Relaxed surfaces of Pd3Se8 (R-3)

Miller indices refer to the conventional cell with roughly a = 9.0 Å, c = 10.4 Å. A slab's termination, or an adsorbate's site, needn't be the most stable one. Unless it was free, the lattice is the bulk crystal's, which may come from another functional.

A (10-11) slab (6 Pd and 16 Se atoms), relaxed in RPBE with the first 14 atoms held:
22
Lattice="6.313 0 0 -0.1953 6.31 0 0 0 25.1672" pbc="T T F"
Se -0.042 1.739 5.855
Se 1.65 5.015 5.978
Pd 5.63 5.676 6.702
Se 3.338 0.076 7.177
Se 5.049 3.224 7.23
Se 0.274 0.283 9.054
Se 1.958 3.451 9.108
Pd 5.825 2.752 9.762
Pd 2.571 5.907 9.762
Se 3.379 2.054 10.416
Se 5.062 5.221 10.47
Se 0.263 2.162 12.197
Se 1.948 5.332 12.249
Pd 5.825 6.008 12.916
Se 3.618 0.278 13.619
Se 5.37 3.594 13.663
Se 0.448 0.472 15.863
Se 2.032 3.604 15.913
Pd 2.738 6.042 16.322
Pd 5.904 2.886 16.358
Se 3.571 2.093 17.081
Se 5.104 5.247 17.059

A (10-11) slab with H added as an adsorbate (1 H, 6 Pd and 16 Se atoms), relaxed in RPBE with the first 15 atoms held:
23
Lattice="6.313 0 0 -0.1953 6.31 0 0 0 25.1672" pbc="T T F"
Se 3.518 2.104 5.637
Se 5.059 5.255 5.665
Pd 5.848 2.892 6.385
Pd 2.693 6.054 6.408
Se 1.987 3.615 6.806
Se 0.398 0.468 6.877
Se 5.269 3.543 9.033
Se 3.584 0.374 9.084
Pd 5.825 6.008 9.752
Se 1.948 5.332 10.419
Se 0.263 2.162 10.47
Se 5.062 5.221 12.197
Se 3.379 2.054 12.251
Pd 5.825 2.752 12.905
Pd 2.571 5.907 12.905
Se 0.291 0.331 13.556
Se 1.955 3.453 13.559
Se 5.07 3.317 15.413
Se 3.433 0.094 15.457
Pd 5.639 5.768 16.015
H 1.845 3.891 16.425
Se 6.147 1.834 16.918
Se 1.652 5.283 16.945

A (10-11) slab with H added as an adsorbate (1 H, 6 Pd and 16 Se atoms), relaxed in RPBE with the first 14 atoms held:
23
Lattice="6.313 0 0 -0.1953 6.31 0 0 0 25.1672" pbc="T T F"
Se -0.042 1.739 5.855
Se 1.65 5.015 5.978
Pd 5.63 5.676 6.702
Se 3.338 0.076 7.177
Se 5.049 3.224 7.23
Se 0.274 0.283 9.054
Se 1.958 3.451 9.108
Pd 5.825 2.752 9.762
Pd 2.571 5.907 9.762
Se 3.379 2.054 10.416
Se 5.062 5.221 10.47
Se 0.263 2.162 12.197
Se 1.948 5.332 12.249
Pd 5.825 6.008 12.916
Se 3.644 0.439 13.535
Se 5.495 3.616 13.741
H 3.182 6.041 14.915
Se 1.956 3.375 16.35
Se 0.402 0.262 16.364
Pd 5.87 2.638 16.882
Pd 2.646 5.779 16.877
Se 3.522 1.863 17.523
Se 5.031 4.993 17.483

A (10-11) slab with H added as an adsorbate (1 H, 6 Pd and 16 Se atoms), relaxed in RPBE with the first 14 atoms held:
23
Lattice="6.313 0 0 -0.1953 6.31 0 0 0 25.1672" pbc="T T F"
Se -0.042 1.739 5.855
Se 1.65 5.015 5.978
Pd 5.63 5.676 6.702
Se 3.338 0.076 7.177
Se 5.049 3.224 7.23
Se 0.274 0.283 9.054
Se 1.958 3.451 9.108
Pd 5.825 2.752 9.762
Pd 2.571 5.907 9.762
Se 3.379 2.054 10.416
Se 5.062 5.221 10.47
Se 0.263 2.162 12.197
Se 1.948 5.332 12.249
Pd 5.825 6.008 12.916
H 4.11 3.408 13.383
Se 3.64 0.213 13.674
Se 5.513 3.66 13.83
Se 2.867 2.606 18.381
Se 1.161 5.776 18.4
Pd 0.499 1.83 18.95
Pd 3.56 4.984 18.951
Se 4.446 1.053 19.518
Se 5.955 4.191 19.508
